Relaxed structures: LaAs5

One point defect at a time was put into LaAs5: As vacancy (3-fold site); La vacancy. The perfect cell has 36 atoms. Its lattice was held, and the atoms relaxed.

LaAs5 (P21/m), relaxed in r2SCAN:
{"group": "P2_1/m", "cell": {"a": 4.906, "b": 10.417, "c": 6.023, "beta": 108.11}, "sites": [["As", "2e", 0.2572, 0.75, 0.9395], ["As", "4f", 0.2785, 0.0558, 0.3909], ["As", "4f", 0.3578, 0.0936, 0.014], ["La", "2e", 0.1341, 0.75, 0.4159]]}

LaAs5 (P21/m), relaxed in PBEsol:
{"group": "P2_1/m", "cell": {"a": 4.758, "b": 10.319, "c": 5.951, "beta": 109.82}, "sites": [["As", "2e", 0.2379, 0.75, 0.9451], ["As", "4f", 0.2694, 0.0598, 0.3883], ["As", "4f", 0.3496, 0.0959, 0.004], ["La", "2e", 0.1409, 0.75, 0.4256]]}

LaAs5 (P21/m), relaxed in r2SCAN+D3(BJ)-ATM:
{"group": "P2_1/m", "cell": {"a": 4.858, "b": 10.38, "c": 5.997, "beta": 108.43}, "sites": [["As", "2e", 0.2547, 0.75, 0.9416], ["As", "4f", 0.2772, 0.0569, 0.3904], ["As", "4f", 0.3561, 0.0937, 0.0121], ["La", "2e", 0.136, 0.75, 0.4184]]}

A neutral La vacancy in LaAs5 (P21/m), 36-atom cell, relaxed in r2SCAN:
35
Lattice="-6.8192 0 5.6762 7.8996 0 5.7819 0 10.4172 0" pbc="T T T"
As 0.698 0.771 2.328
As 0.698 4.438 2.328
La -1.747 2.604 3.354
As -2.587 5.882 3.417
As -2.587 9.744 3.417
La 3.354 2.604 3.48
As 2.357 5.704 3.451
As 2.357 9.922 3.451
As -0.494 7.813 5.182
As -5.535 7.813 5.392
As 4.449 7.813 5.4
As -3.717 6.21 5.594
As 1.257 6.194 5.608
As -3.717 9.416 5.594
As 1.257 9.431 5.608
As 6.214 6.159 5.746
As 6.214 9.466 5.746
As -5.097 1 5.777
As -0.18 0.964 5.773
As -5.097 4.208 5.777
As -0.18 4.245 5.773
As 4.685 0.945 5.861
As 4.685 4.264 5.861
As -3.276 2.604 6.073
As 1.604 2.604 6.086
As 6.466 2.604 6.097
As -1.282 0.587 7.933
As -1.282 4.622 7.933
La -2.065 7.813 8.001
As 3.616 0.647 8.06
As 3.616 4.561 8.06
La 2.781 7.813 8.124
La 1.248 2.604 9.103
As 0.429 5.796 9.212
As 0.429 9.83 9.212

A neutral La vacancy in LaAs5 (P21/m), 36-atom cell, relaxed in PBEsol:
35
Lattice="-6.7138 0 5.6731 7.5585 0 5.5156 0 10.319 0" pbc="T T T"
As 0.57 0.709 2.214
As 0.57 4.451 2.214
La -1.754 2.58 3.244
La 3.139 2.58 3.265
As 2.274 5.713 3.349
As 2.274 9.765 3.349
As -2.493 5.902 3.399
As -2.493 9.577 3.399
As -0.68 7.739 5.082
As 4.15 7.739 5.267
As 1.139 6.164 5.501
As -5.552 7.739 5.451
As 1.139 9.315 5.501
As 4.402 0.934 5.61
As -0.299 0.962 5.603
As -0.299 4.198 5.603
As 4.402 4.225 5.61
As 5.963 6.112 5.601
As -3.672 6.167 5.577
As -3.672 9.312 5.577
As 5.963 9.366 5.601
As -5.066 1.003 5.685
As -5.066 4.157 5.685
As 6.23 2.58 5.797
As 1.543 2.58 5.88
As -3.186 2.58 5.961
As -1.423 0.609 7.776
As 3.334 0.64 7.821
As 3.334 4.519 7.821
As -1.423 4.55 7.776
La -2.135 7.739 7.934
La 2.558 7.739 7.96
La 1.011 2.58 8.813
As 0.29 5.787 9.042
As 0.29 9.692 9.042

A neutral La vacancy in LaAs5 (P21/m), 36-atom cell, relaxed in r2SCAN+D3(BJ)-ATM:
35
Lattice="-6.7729 0 5.6658 7.8 0 5.7161 0 10.3797 0" pbc="T T T"
As 0.661 0.738 2.295
As 0.661 4.451 2.295
La -1.731 2.595 3.33
La 3.289 2.595 3.426
As 2.326 5.706 3.42
As -2.554 5.881 3.403
As -2.554 9.689 3.403
As 2.326 9.863 3.42
As -0.528 7.785 5.15
As -5.514 7.785 5.407
As 4.376 7.785 5.365
As -3.691 6.188 5.577
As 1.228 6.177 5.573
As -3.691 9.381 5.577
As 1.228 9.393 5.573
As -5.075 0.994 5.749
As -0.206 0.959 5.731
As -5.075 4.196 5.749
As -0.206 4.231 5.731
As 6.144 6.139 5.709
As 6.144 9.431 5.709
As 4.61 0.938 5.797
As 4.61 4.252 5.797
As -3.252 2.595 6.038
As 1.58 2.595 6.031
As 6.388 2.595 6.024
As -1.304 0.594 7.89
As -1.304 4.596 7.89
As 3.552 0.646 7.997
As 3.552 4.544 7.997
La -2.084 7.785 7.968
La 2.721 7.785 8.077
La 1.199 2.595 9.031
As 0.396 5.788 9.16
As 0.396 9.782 9.16
